Crystal record: Y2Pt6P (R-3m)

The starting structure is a guess, made by putting other elements into another crystal's structure, and relaxing or resizing it with learned potentials.

Structure relaxed by r2SCAN in our DFT code. Relaxed separately: PBEsol (our DFT code) and the machine-learned potential PET-OMAD-S.

Computing times, on virtual CPUs of a shared Intel Xeon server
Method | k-points | One run
r2SCAN (our DFT code) | 6×6×6 | 67 s on 1 CPU
r2SCAN (VASP) | 6×6×6 | not given
PBEsol (our DFT code) | 6×6×6 | 53 s on 1 CPU
r2SCAN+SOC (our DFT code) | 6×6×6 | 86 s on 2 CPUs
HSE06 (our DFT code) | 6×6×6 | 85 s on 6 CPUs
HSE03 (our DFT code) | 6×6×6 | 74 s on 6 CPUs
PET-OMAD-S | n/a | under 1 s on 1 CPU
One run is the wall time to compute the 9-atom cell from scratch, at fixed geometry with those k-points, plus any analysis of its bands, orbitals and charges, which differs between methods.

The formation energy's elemental references include orthorhombic P. The density of states is a broadened average over interpolated bands, and can be 20% or more from the value at the Fermi level itself.

{"space_group": "R-3m (No. 166, hexagonal axes)", "abc_angstrom": [5.629, 5.629, 17.13], "angles": [90, 90, 120], "sites": [["P", "3a", 0, 0, 0], ["Y", "6c", 0, 0, 0.2798], ["Pt", "18h", 0.1668, 0.3337, 0.1003]]}

At 0 K, PBEsol finds no imaginary vibration at the zone centre.

Property | Method and value
Formation energy (eV/atom) | r2SCAN gives −1.113, PBEsol gives −1.036, PET-OMAD-S gives −1.035
Volume per atom (Å³) | r2SCAN gives 17.41, PBEsol gives 17.06, PET-OMAD-S gives 17.07
Bulk modulus (GPa) | PBEsol gives 195, PET-OMAD-S gives 185
Density of states at E_F (states/eV per atom) | r2SCAN gives 0.31, PBEsol gives 0.32
Shear modulus (GPa) | PBEsol gives 71, PET-OMAD-S gives 67
Debye temperature from elasticity (K) | PBEsol gives 282, PET-OMAD-S gives 275
Highest phonon at Γ (cm⁻¹) | PBEsol gives 420, PET-OMAD-S gives 439

It has no band gap in r2SCAN. It has none in HSE06 or HSE03 either.